Relaxed surfaces of InSbO4 (P2/c)

Miller indices refer to the conventional cell with roughly a = 4.8 Å, b = 5.8 Å, c = 5.2 Å, beta = 92.0°. A slab's termination, or an adsorbate's site, needn't be the most stable one. Unless it was free, the lattice is the bulk crystal's, which may come from another functional.

A (010) slab (4 In, 16 O and 4 Sb atoms), relaxed in r2SCAN:
24
Lattice="4.8161 0 0 -0.2688 5.2224 0 0 0 24.4974" pbc="T T F"
O 3.512 2.935 7.128
O 0.901 4.899 7.128
In 2.341 1.306 7.641
Sb -0.202 3.917 8.374
O 3.729 0.289 8.824
O 0.952 2.323 8.824
O 3.62 2.927 9.931
O 0.793 4.906 9.931
Sb -0.067 1.306 10.318
In 2.206 3.917 11.248
O 3.541 0.497 11.576
O 1.141 2.114 11.576
O 3.406 3.108 12.921
O 1.007 4.725 12.921
In 2.341 1.306 13.25
Sb -0.202 3.917 14.179
O 3.755 0.316 14.566
O 0.927 2.295 14.566
O 3.595 2.9 15.673
O 0.818 4.934 15.673
Sb -0.067 1.306 16.124
In 2.206 3.917 16.857
O 3.646 0.324 17.369
O 1.035 2.288 17.369

A (102) slab (20 In, 80 O and 20 Sb atoms), relaxed in r2SCAN:
120
Lattice="11.1939 0 0 0 11.5264 0 0 0 25.5745" pbc="T T F"
Sb 0.057 1.567 7.306
Sb 5.654 4.197 7.306
O 9.665 5.855 7.882
O 4.068 11.435 7.882
O 9.702 0.503 8.042
O 4.105 5.261 8.042
O 4.437 2.702 8.11
O 10.034 3.061 8.11
O 6.298 6.362 8.204
O 3.785 8.075 8.237
O 9.382 9.214 8.237
O 0.701 10.927 8.204
O 6.609 0.726 8.347
O 1.012 5.038 8.347
O 2.289 8.086 8.278
O 7.886 9.204 8.278
In 8.226 1.902 8.547
O 1.473 2.056 8.544
O 7.07 3.708 8.544
In 2.629 3.861 8.547
In 8.231 7.065 8.546
In 2.634 10.225 8.546
Sb 4.937 1.014 9.212
Sb 10.534 4.749 9.212
Sb 4.73 6.685 9.348
Sb 10.327 10.605 9.348
O 3.127 0.613 10.334
O 8.724 5.15 10.334
O 3.056 6.283 10.369
In 1.448 7.681 10.368
In 7.045 9.609 10.368
O 8.653 11.006 10.369
O 10.926 6.378 10.517
O 8.412 7.867 10.462
O 5.599 7.955 10.538
O 0.002 9.335 10.538
O 2.815 9.423 10.462
O 5.329 10.912 10.517
O 8.485 2.278 10.571
O 2.889 3.486 10.571
O 10.865 0.587 10.662
In 1.401 1.875 10.663
O 5.578 2.175 10.697
O 11.175 3.588 10.697
In 6.998 3.888 10.663
O 5.268 5.177 10.662
Sb 9.255 6.614 11.629
Sb 3.658 10.676 11.629
Sb 9.19 0.947 11.739
Sb 3.593 4.816 11.739
O 1.524 7.911 12.518
O 7.121 9.379 12.518
O 7.408 0.613 12.638
O 1.811 5.15 12.638
O 7.411 6.322 12.567
O 1.814 10.968 12.567
O 1.505 2.177 12.725
O 7.102 3.586 12.725
In 5.766 7.695 12.732
In 0.169 9.595 12.732
In 5.676 1.932 12.842
In 0.079 3.832 12.842
O 9.937 7.94 12.849
O 4.34 9.349 12.849
O 4.034 6.377 12.937
O 9.631 10.913 12.937
O 4.031 0.559 13.008
O 9.628 5.205 13.008
O 9.919 2.148 13.056
O 4.322 3.616 13.056
Sb 2.252 6.711 13.835
Sb 7.849 10.579 13.835
Sb 2.187 0.85 13.945
Sb 7.784 4.913 13.945
O 0.577 6.35 14.912
In 10.041 7.638 14.911
O 5.864 7.938 14.878
O 0.267 9.352 14.878
In 4.444 9.652 14.911
O 6.174 10.94 14.912
O 5.843 2.192 15.036
O 0.246 3.572 15.036
O 2.957 8.041 15.004
O 8.554 9.249 15.004
O 0.516 0.615 15.057
O 3.031 2.104 15.112
O 8.628 3.659 15.112
O 6.113 5.149 15.057
O 8.387 0.52 15.206
In 9.994 1.917 15.207
In 4.397 3.846 15.207
O 2.79 5.243 15.206
O 8.315 6.376 15.24
O 2.718 10.914 15.24
Sb 6.712 0.922 16.227
Sb 1.116 4.841 16.227
Sb 6.505 6.777 16.363
Sb 0.908 10.512 16.363
In 3.211 1.301 17.028
In 8.808 4.462 17.028
In 3.217 7.666 17.028
O 9.97 7.819 17.03
O 4.373 9.471 17.03
In 8.813 9.624 17.028
O 4.833 6.489 17.227
O 10.43 10.801 17.227
O 7.657 2.312 17.337
O 9.154 2.322 17.297
O 3.557 3.441 17.297
O 2.06 3.451 17.337
O 5.144 0.599 17.37
O 10.741 5.164 17.37
O 1.74 6.266 17.533
O 7.005 8.465 17.464
O 1.409 8.825 17.464
O 7.337 11.024 17.533
O 1.778 0.092 17.692
O 7.374 5.672 17.692
Sb 0.191 7.33 18.269
Sb 5.788 9.96 18.269

A (21-1) slab (10 In, 40 O and 10 Sb atoms), relaxed in r2SCAN:
60
Lattice="7.7821 0 0 0.9205 8.962 0 0 0 24.3618" pbc="T T F"
O 6.896 7.049 7.038
O 6.215 1.735 7.127
O 4.061 3.235 7.796
O 1.406 4.049 7.843
Sb 6.803 8.899 7.784
O 4.847 8.379 7.851
In 8.142 5.729 8.02
O 6.273 4.699 8.25
In 4.98 6.312 8.298
O 8.546 8.591 8.459
Sb 5.735 2.876 8.78
Sb 2.716 3.549 9.153
O 3.171 5.673 9.177
O 5.335 0.997 9.398
O 2.211 1.694 9.456
O 7.314 2.685 9.927
In 3.531 0.119 9.964
O 8.351 6.375 9.993
In 0.384 0.731 10.148
O 5.681 7.223 10.086
O 4.439 3.428 10.282
O 2.724 8.078 10.596
O 1.891 4.234 10.885
Sb 2.354 6.215 10.962
Sb 7.016 6.807 11.423
O 7.581 8.761 11.433
O 6.531 4.975 11.718
O 3.865 0.878 11.947
In 7.943 3.434 11.985
O 1.072 1.529 12.162
O 3.784 5.848 12.2
In 4.695 3.943 12.377
O 0.991 6.499 12.415
O 6.107 2.401 12.644
Sb 5.622 0.569 12.939
O 5.977 7.578 12.928
Sb 2.502 1.162 13.4
O 2.965 3.143 13.476
O 3.052 8.261 13.766
O 0.417 3.948 14.08
In 4.472 6.645 14.213
O 6.956 0.154 14.276
O 4.287 1.002 14.369
O 5.324 4.692 14.435
In 1.325 7.258 14.398
O 2.645 5.683 14.906
O 7.302 6.38 14.964
O 1.685 1.704 15.185
Sb 2.14 3.828 15.208
Sb 6.903 4.501 15.581
O 5.012 7.748 15.903
In 7.658 1.065 16.064
O 6.365 2.678 16.112
In 4.496 1.648 16.342
O 3.45 3.328 16.518
O 0.93 7.96 16.511
O 0.795 4.142 16.566
Sb 6.755 7.44 16.578
O 6.423 5.642 17.235
O 5.742 0.328 17.324

A (22-1) slab (12 In, 48 O and 12 Sb atoms), relaxed in r2SCAN:
72
Lattice="7.5106 0 0 2.7435 10.9486 0 0 0 25.6135" pbc="T T F"
O 7.099 5.295 7.27
O 6.338 2.564 7.895
O 4.455 5.019 8.063
O 4.4 7.527 8.097
O 1.985 4.169 8.195
In 2.657 6.168 8.402
Sb 5.927 6.27 8.426
O 3.339 1.414 8.561
In 4.406 3.075 8.619
Sb 7.702 3.682 8.559
O 8.419 7.214 8.713
O 7.388 9.846 8.93
O 6.762 4.918 9.774
O 4.6 10.428 9.83
O 0.686 2.311 9.906
Sb 3.661 0.205 9.995
O 6.149 7.505 9.961
In 7.395 0.377 10.086
In 4.217 8.414 10.24
Sb 7.969 8.425 10.176
O 9.747 9.266 10.231
O 3.344 6.453 10.408
O 5.447 1.216 10.462
O 4.378 3.788 10.707
O 6.959 9.774 11.408
O 3.192 1.475 11.56
O 1.724 4.439 11.61
O 8.183 7.156 11.661
In 7.203 5.245 11.845
Sb 3.492 5.185 11.85
Sb 4.963 2.381 12.047
In 1.292 2.422 12.085
O 0.38 0.514 12.163
O 6.704 3.195 12.219
O 5.281 6.072 12.298
O 4.342 8.793 12.415
O 3.986 3.751 13.198
O 3.046 6.473 13.315
O 9.134 9.349 13.394
O 5.205 1.082 13.45
In 7.036 10.122 13.528
Sb 3.365 10.164 13.566
In 8.635 7.299 13.768
Sb 4.836 7.359 13.763
O 7.655 5.388 13.952
O 6.603 8.106 14.003
O 2.392 0.121 14.054
O 1.369 2.771 14.205
O 3.949 8.757 14.906
O 0.137 0.38 15.151
O 4.983 6.091 15.206
O 6.091 3.278 15.382
In 4.11 4.131 15.374
Sb 7.87 4.119 15.438
In 5.7 1.219 15.527
Sb 1.923 1.391 15.619
O 2.178 5.039 15.652
O 7.642 10.233 15.708
O 3.727 2.116 15.784
O 9.076 7.627 15.84
O 0.94 2.698 16.683
O 7.419 5.33 16.901
In 3.922 9.47 16.995
O 2.245 0.182 17.053
Sb 8.136 8.863 17.054
Sb 2.401 6.275 17.187
In 5.671 6.376 17.212
O 6.343 8.376 17.419
O 3.927 5.017 17.516
O 3.873 7.526 17.551
O 9.5 9.98 17.719
O 8.739 7.25 18.344

A (122) slab (12 In, 48 O and 12 Sb atoms), relaxed in r2SCAN:
72
Lattice="7.7821 0 0 3.8467 10.5121 0 0 0 26.1399" pbc="T T F"
O 4.278 2.238 7.389
O 10.845 9.786 7.723
O 8.101 9.787 7.842
O 1.521 1.601 8.122
In 5.818 3.334 8.218
Sb 3.331 0.844 8.362
O 7.412 4.563 8.712
Sb 0.204 0.329 8.948
O 5.758 9.822 8.923
O 4.349 6.822 9.037
In 9.427 8.735 9.052
O 6.56 1.675 9.262
O 4.715 4.057 9.827
O 9.45 6.474 9.758
In 5.882 8.05 9.891
Sb 3.471 5.506 10.095
O 3.745 1.379 10.161
O 11.029 9.385 10.191
O 2.043 4.069 10.437
Sb 8.064 5.057 10.464
O 7.96 8.916 10.723
O 0.706 0.833 10.942
O 6.68 6.369 10.851
In 5.6 2.246 11.086
In 2.306 2.11 11.535
O 7.261 3.544 11.55
O 5.208 8.62 11.81
O 3.873 6.06 11.862
Sb 3.712 9.839 12.017
O 5.88 0.4 12.123
O 4.119 2.986 12.371
O 8.593 5.427 12.535
O 10.067 8.503 12.57
Sb 8.299 9.515 12.557
O 3.059 0.328 12.771
In 5.826 6.846 12.796
In 2.455 6.579 13.344
O 1.376 2.585 13.369
Sb 7.764 3.91 13.583
O 5.996 4.922 13.57
O 7.47 7.999 13.605
O 4.162 10.439 13.769
O 6.337 2.513 14.017
Sb 4.569 3.586 14.123
O 3.073 4.805 14.33
O 4.408 7.365 14.278
In 2.128 0.804 14.604
O 8.803 9.881 14.59
In 6.617 0.668 15.054
O 3.729 2.081 15.198
O 9.384 7.057 15.289
O 8.103 4.51 15.417
Sb 8 8.368 15.676
O 6.238 9.356 15.703
O 5.034 4.041 15.949
O 0.689 1.534 15.979
Sb 4.81 7.92 16.045
In 2.399 5.376 16.249
O 3.566 9.369 16.313
O 6.614 6.952 16.382
O 5.656 1.239 16.878
In 6.636 4.691 17.088
O 3.932 6.603 17.103
Sb 4.231 2.584 17.192
O 2.523 3.603 17.217
O 8.651 8.862 17.427
Sb 1.104 2.07 17.778
In 10.245 10.091 17.921
O 2.913 1.312 18.018
O 7.963 3.638 18.298
O 5.218 3.64 18.417
O 7.939 0.676 18.751

A (111) slab (8 In, 32 O and 8 Sb atoms), relaxed in r2SCAN:
48
Lattice="7.289 0 0 3.3597 6.7172 0 0 0 25.9198" pbc="T T F"
O 3.597 6.234 7.231
O 7.945 5.61 7.549
O 5.811 3.628 7.703
O 2.35 3.292 8.122
In 5.967 0.352 8.233
Sb 7.573 3.945 8.318
In 4.163 4.72 8.462
O 7.633 1.916 8.675
Sb 2.262 1.462 8.904
O 4.29 1.491 9.124
O 5.537 6.326 9.323
O 9.953 5.93 9.902
O 7.465 4.288 10.206
O 4.615 3.929 10.503
O 2.379 2.051 10.77
Sb 4.382 2.134 11.152
O 6.321 1.647 11.28
In 5.981 5.504 11.254
O 4.328 0.139 11.602
Sb 9.657 6.352 11.728
In 7.945 2.986 11.773
O 4.339 6.483 12.223
O 9.375 4.549 12.341
O 6.52 4.228 12.88
O 4.129 2.49 13.039
O 1.273 2.169 13.579
O 6.309 0.234 13.697
In 2.704 3.731 14.147
Sb 0.992 0.365 14.191
O 6.321 6.578 14.317
O 4.328 5.07 14.64
In 4.668 1.214 14.666
Sb 6.267 4.583 14.768
O 8.27 4.666 15.15
O 6.034 2.788 15.417
O 3.184 2.429 15.713
O 0.696 0.787 16.018
O 5.112 0.391 16.597
O 6.359 5.226 16.795
Sb 8.387 5.255 17.016
O 3.015 4.801 17.245
In 6.486 1.998 17.458
Sb 3.076 2.773 17.602
In 4.681 6.365 17.687
O 8.299 3.425 17.797
O 4.838 3.089 18.217
O 2.703 1.107 18.371
O 7.052 0.484 18.689

A (131) slab (14 In, 56 O and 14 Sb atoms), relaxed in r2SCAN:
84
Lattice="7.289 0 0 2.7902 11.848 0 0 0 28.7976" pbc="T T F"
O 0.674 0.54 7.464
In 2.616 0.264 8.414
O 9.214 10.23 8.599
O 4.732 0.902 8.702
Sb 6.694 0.253 8.918
O 5.867 10.121 8.863
O 2.736 2.522 9.183
O 6.583 2.285 9.503
Sb 4.588 2.679 9.817
O 4.943 4.52 9.85
O 1.178 0.456 9.885
In 2.161 8.782 10.012
O 5.645 7.421 10.103
O 2.451 6.797 10.408
In 1.014 2.912 10.54
Sb 5.775 9.259 10.572
O 3.822 9.661 10.951
O 9.179 11.726 11.004
O 7.718 9.159 11.137
In 5.837 5.743 11.342
O 5.775 11.135 11.458
O 4.204 2.05 11.575
O 2.187 4.234 11.731
Sb 3.823 11.594 11.675
O 6.651 3.816 12.141
O 1.257 1.619 12.156
Sb 2.316 6.135 12.208
In 4.713 0.15 12.348
O 7.638 6.566 12.376
O 5.74 8.645 12.601
O 4.258 5.985 12.737
O 2.328 8.055 12.923
Sb 7.659 8.532 13.096
In 2.717 2.696 13.236
O 3.505 10.931 13.398
O 6.107 1.283 13.644
O 7.987 10.378 13.584
O 3.279 0.77 13.932
In 4.067 8.955 13.865
Sb 6.397 3.156 13.966
O 4.395 3.563 14.141
O 2.319 5.53 14.216
O 1.041 3.091 14.582
O 6.254 5.058 14.657
Sb 4.252 5.465 14.832
O 7.37 7.851 14.866
In 9.372 11.514 14.933
O 4.542 7.338 15.154
O 5.452 10.092 15.214
O 2.645 9.538 15.4
In 7.932 5.926 15.561
Sb 2.99 0.09 15.701
O 1.032 0.566 15.875
O 6.391 2.637 16.06
O 7.699 11.824 16.196
O 3.011 2.055 16.422
In 5.936 8.472 16.45
Sb 1.043 2.487 16.589
O 2.103 7.002 16.642
O 3.998 4.806 16.657
O 1.173 4.387 17.067
Sb 2.327 8.876 17.123
O 6.445 6.572 17.222
O 7.664 9.335 17.339
In 4.812 2.879 17.456
O 5.721 11.311 17.661
O 4.26 8.744 17.794
O 9.617 10.809 17.847
Sb 7.664 11.211 18.226
In 2.346 5.709 18.257
O 0.909 1.824 18.389
O 5.004 1.201 18.695
In 3.989 11.687 18.785
O 5.706 4.101 18.948
O 2.182 8.165 18.912
Sb 6.061 5.943 18.98
O 4.066 6.336 19.295
O 7.912 6.099 19.614
Sb 3.955 8.369 19.88
O 7.572 10.348 19.934
O 5.917 7.719 20.095
O 4.225 10.239 20.198
In 8.033 8.358 20.383
O 2.686 8.081 21.333

A (110) slab (6 In, 24 O and 6 Sb atoms), relaxed in r2SCAN:
36
Lattice="5.2293 0 0 0.2476 7.5065 0 0 0 24.5464" pbc="T T F"
O 1.316 5.291 6.699
O 1.844 1.845 6.826
In 1.784 7.298 7.447
Sb 1.255 3.554 7.497
O 4.707 3.079 7.824
O 3.635 6.676 7.994
O 2.206 3.899 9.122
O 0.428 0.198 9.212
In 4.023 3.022 9.78
Sb 4.183 6.804 9.805
O 3.002 1.121 9.982
O 4.929 5.036 9.984
O 2.484 6.387 10.837
O 0.545 2.466 10.871
Sb 1.326 0.714 11.009
In 1.413 4.497 11.092
O 5.108 7.288 11.568
O 3.174 3.546 11.76
O 2.055 0.879 12.786
O 0.369 4.644 12.978
Sb 3.903 3.711 13.538
In 4.064 7.434 13.455
O 4.685 1.959 13.675
O 2.993 5.544 13.709
O 2.227 3.303 14.564
O 0.547 6.895 14.563
Sb 1.294 5.127 14.741
In 1.206 1.403 14.766
O 4.801 4.226 15.335
O 3.023 0.526 15.424
O 1.842 5.255 16.552
O 0.523 1.346 16.722
Sb 3.974 0.871 17.049
In 3.693 4.634 17.1
O 3.385 2.58 17.72
O 4.161 6.64 17.847

A (001) slab (4 In, 16 O and 4 Sb atoms), relaxed in r2SCAN:
24
Lattice="4.8161 0 0 0 5.7632 0 0 0 24.1266" pbc="T T F"
O 3.639 5.466 7.209
O 3.887 2.484 7.266
In 2.618 3.9 8.123
Sb 4.624 1.013 8.189
O 1.365 2.109 8.766
O 0.972 5.167 9.023
O 3.732 0.648 9.911
O 3.529 3.583 10.001
In 2.257 1.942 10.741
Sb 4.77 4.851 10.75
O 1.144 3.578 11.56
O 0.928 0.581 11.726
O 3.619 5.182 12.4
O 3.403 2.186 12.567
Sb 4.593 0.912 13.377
In 2.29 3.822 13.385
O 1.018 2.181 14.125
O 0.815 5.115 14.215
O 3.575 0.596 15.103
O 3.182 3.654 15.361
Sb 4.74 4.75 15.938
In 1.93 1.864 16.003
O 0.908 0.297 16.918
O 0.661 3.279 16.86

A (013) slab (14 In, 56 O and 14 Sb atoms), relaxed in r2SCAN:
84
Lattice="4.8161 0 0 -0.2688 18.0612 0 0 0 26.3178" pbc="T T F"
O 3.779 1.864 7.096
O 3.614 9.091 7.519
In 2.418 3.291 7.705
O 3.289 17.187 7.757
O 0.956 4.656 7.867
O 3.544 5.999 8.301
O 0.592 12.049 8.333
Sb 4.514 0.643 8.403
Sb 4.565 10.324 8.522
O 1.287 1.727 8.695
O 3.473 14.193 8.675
In 2.534 7.638 8.884
In 2.333 15.904 9.105
O 1.288 9.418 9.16
O 3.568 3.46 9.437
Sb -0.07 5.021 9.482
O 3.37 11.372 9.622
O 0.613 17.333 9.601
Sb 4.521 13.147 9.831
O 0.93 6.756 10.071
O 3.648 0.714 10.159
O 1.075 14.474 10.221
O 3.584 8.643 10.443
In 2.229 2.235 10.64
O 1.105 4.076 10.763
In 2.147 10.323 10.954
O 3.247 16.12 10.983
O 3.632 5.862 11.109
O 0.724 11.894 11.214
Sb 4.485 17.532 11.37
Sb 4.654 7.489 11.626
O 3.484 13.245 11.594
O 0.905 1.183 11.901
O 1.069 8.901 12.082
In 2.046 14.753 12.144
O 3.347 2.978 12.297
In 2.207 4.862 12.373
O 0.878 16.56 12.493
O 3.31 10.584 12.664
O 3.624 0.27 12.879
Sb 4.502 12.072 12.934
O 0.788 6.358 13.031
O 3.49 7.697 13.286
Sb 4.593 1.982 13.383
O 0.655 13.784 13.439
O 0.968 3.47 13.654
O 3.132 15.555 13.825
In 2.071 9.192 13.945
O 0.931 11.076 14.021
O 3.209 5.153 14.235
In 1.963 17.362 14.174
O 3.373 12.871 14.417
O 0.795 0.809 14.724
Sb 4.441 6.565 14.692
Sb 4.34 14.584 14.947
O 3.555 2.16 15.103
O 0.647 8.192 15.209
O 0.763 15.996 15.334
In 2.131 3.732 15.363
O 3.173 9.978 15.555
In 2.049 11.819 15.678
O 0.694 5.411 15.875
O 2.935 17.642 16.096
O 3.348 7.298 16.246
O 0.63 13.34 16.159
Sb 4.574 0.907 16.487
O 0.908 2.682 16.696
O 3.396 14.782 16.717
Sb 4.349 9.034 16.836
O 0.71 10.595 16.88
O 2.99 4.637 17.157
In 1.677 16.212 17.213
In 1.745 6.416 17.434
O 2.991 12.327 17.622
O 0.537 17.922 17.643
Sb 4.529 3.73 17.795
Sb 4.58 13.412 17.915
O 3.687 2.006 17.984
O 0.735 8.056 18.017
O 3.322 9.398 18.451
In 1.86 10.763 18.613
O 0.72 14.929 18.56
O 0.664 4.964 18.799
O 0.5 12.19 19.222

A (201) slab (10 In, 40 O and 10 Sb atoms), relaxed in r2SCAN:
60
Lattice="5.7632 0 0 0 11.737 0 0 0 24.7201" pbc="T T F"
O 1.164 2.645 6.635
O 4.056 1.597 7.16
In 2.142 1.04 7.469
O 2.878 5.3 7.785
Sb 1.264 4.1 7.876
O 0.273 5.713 7.888
O 2.261 10.888 8.153
O 5.339 11.215 8.287
In 1.88 7.038 8.653
Sb 4.928 1.312 8.812
O 5.419 3.256 8.909
O 2.399 3.091 9.078
O 3.563 8.158 9.105
O 0.589 8.603 9.26
Sb 0.966 10.567 9.541
In 3.943 4.685 9.564
O 0.817 0.935 9.871
O 3.685 1.047 10.216
O 2.132 5.806 10.366
O 5.134 6.18 10.479
Sb 4.769 8.183 10.558
O 5.202 10.138 10.897
In 2.01 2.323 11.015
O 2.187 10.435 11.053
O 3.663 3.592 11.451
O 0.599 3.796 11.592
Sb 0.871 5.797 11.812
In 3.936 11.575 11.929
O 0.512 7.784 11.974
O 3.5 8.065 12.036
O 2.263 1.098 12.685
O 5.251 1.379 12.746
In 1.827 9.326 12.791
Sb 4.892 3.367 12.908
O 5.164 5.368 13.128
O 2.1 5.572 13.269
In 3.753 6.841 13.705
O 3.577 10.466 13.667
O 0.561 10.763 13.823
Sb 0.995 0.98 14.162
O 0.63 2.984 14.241
O 3.631 3.357 14.354
O 2.079 8.117 14.504
O 4.946 8.229 14.849
In 1.82 4.478 15.156
Sb 4.798 10.334 15.179
O 5.174 0.56 15.46
O 2.2 1.006 15.616
O 3.364 6.072 15.642
O 0.344 5.908 15.811
Sb 0.835 7.852 15.909
In 3.884 2.126 16.067
O 0.424 9.686 16.433
O 3.502 10.013 16.567
O 5.49 3.451 16.832
Sb 4.5 5.064 16.844
O 2.885 3.864 16.935
In 3.621 8.124 17.251
O 1.707 7.567 17.56
O 4.599 6.519 18.085
